Relaxed structures: Pm-3m Rb3AuO(110) on P42/mnm MgF2(100)

1 cell of Rb3AuO(110) on 3 of MgF2(100), with [001] along [01-1]; the film is strained by +2.8% and −4.0% in the plane and +1.0% along its normal. The learned potential PET-MAD placed the film on the substrate, for up to three pairs of terminations. DFT then relaxed up to 6 Å on each side of the interface, with the rest of the substrate held and the rest of the film rigid, and the same atoms of each slab alone.

The interface (6 Au, 48 F, 24 Mg, 6 O and 18 Rb atoms), relaxed in r2SCAN+rVV10:
102
Lattice="3.0267 4.5863 0 -6.0533 4.5863 0 0 0 56" pbc="T T F"
F -0.001 1.638 6.802
F -3.028 6.224 6.802
F -0.001 6.224 6.802
Mg -1.514 2.237 7.784
Mg -4.541 6.823 7.784
Mg -1.514 6.823 7.784
F -3.027 3.308 8.631
F 0 3.308 8.631
F -3.027 7.894 8.631
F -4.541 5.539 9.244
F -1.514 5.539 9.244
F 1.513 5.539 9.244
Mg -0.001 0.003 10.122
Mg -3.027 4.589 10.122
Mg -0.001 4.589 10.122
F -4.54 3.659 11.01
F -1.514 3.66 11.01
F 1.513 3.66 11.01
F 0 1.375 11.531
F -3.027 5.961 11.531
F 0 5.961 11.531
Mg -1.513 2.293 12.432
Mg 1.513 2.293 12.432
Mg -1.513 6.88 12.432
F -3.027 3.198 13.336
F 0 3.198 13.336
F -3.027 7.784 13.336
F -4.54 5.491 13.82
F -1.513 5.491 13.82
F 1.513 5.491 13.82
Mg 0 0 14.725
Mg -3.027 4.586 14.725
Mg 0 4.586 14.725
F -4.54 3.682 15.63
F -1.513 3.682 15.63
F 1.513 3.682 15.63
F 0 1.388 16.113
F -3.027 5.975 16.113
F 0 5.975 16.113
Mg -1.513 2.293 17.018
Mg 1.513 2.293 17.018
Mg -1.513 6.88 17.018
F -3.027 3.198 17.923
F 0 3.198 17.923
F -3.027 7.784 17.923
F -4.54 5.491 18.406
F -1.513 5.491 18.406
F 1.513 5.491 18.406
Mg 0 0 19.311
Mg -3.027 4.586 19.311
Mg 0 4.586 19.311
F -4.545 3.648 20.196
F -1.513 3.66 20.207
F 1.513 3.664 20.203
F -0.002 1.364 20.759
F -3.039 5.942 20.756
F -0.001 5.939 20.751
Mg -1.517 2.305 21.648
Mg 1.505 2.33 21.641
Mg -1.522 6.864 21.632
F -3.054 3.261 22.454
F -0.007 3.277 22.517
F -3.015 7.862 22.485
F -4.533 5.627 23.119
F -1.528 5.619 23.186
F 1.482 5.62 23.152
Mg -3.038 4.504 23.916
Mg 3.015 4.593 23.92
Mg -0.026 4.523 24.068
F -1.577 3.711 24.831
F 1.554 3.824 24.875
F -4.56 3.95 24.926
Rb -2.994 7.055 26.878
Rb -2.201 3.099 27.629
O -1.096 5.677 27.905
Au -5.474 5.448 28.449
Rb 0.548 4.32 29.749
Rb -2.287 6.586 30.238
Rb 0.51 1.025 31.897
Au -2.517 3.319 31.897
O 2.023 3.319 31.897
Rb 0.51 4.465 33.847
Rb -2.517 6.758 33.847
Au 0.51 1.025 35.797
Rb -2.517 3.319 35.797
O -1.004 5.612 35.797
Rb 0.51 4.465 37.747
Rb -2.517 6.758 37.747
Rb 0.51 1.025 39.697
Au -2.517 3.319 39.697
O 2.023 3.319 39.697
Rb 0.51 4.465 41.647
Rb -2.517 6.758 41.647
Au 0.51 1.025 43.596
Rb -2.517 3.319 43.596
O -1.004 5.612 43.596
Rb 0.722 4.294 45.264
Rb -2.366 6.597 45.768
Au -2.307 3.078 47.181
O 1.929 3.37 47.501
Rb -5.2 5.348 47.568
Rb 0.264 4.536 48.975

The strained slab of Pm-3m Rb3AuO(110) alone (6 Au, 6 O and 18 Rb atoms), relaxed in r2SCAN+rVV10:
30
Lattice="3.0267 4.5863 0 -6.0533 4.5863 0 0 0 35.84" pbc="T T F"
Rb -2.912 6.927 6.76
Rb -2.314 3.113 8.108
O -1.236 5.719 8.167
Au -5.439 5.405 8.508
Rb 0.544 4.341 9.88
Rb -2.422 6.601 10.419
Rb 0.386 1.067 12.065
Au -2.641 3.36 12.065
O 1.899 3.36 12.065
Rb 0.386 4.507 14.015
Rb -2.641 6.8 14.015
Au 0.386 1.067 15.965
Rb -2.641 3.36 15.965
O -1.127 5.653 15.965
Rb 0.386 4.507 17.915
Rb -2.641 6.8 17.915
Rb 0.386 1.067 19.864
Au -2.641 3.36 19.864
O 1.899 3.36 19.864
Rb 0.386 4.507 21.814
Rb -2.641 6.8 21.814
Au 0.386 1.067 23.764
Rb -2.641 3.36 23.764
O -1.127 5.653 23.764
Rb 0.598 4.335 25.432
Rb -2.49 6.639 25.936
Au -2.43 3.12 27.349
O 1.805 3.411 27.669
Rb -5.324 5.39 27.735
Rb 0.141 4.577 29.143
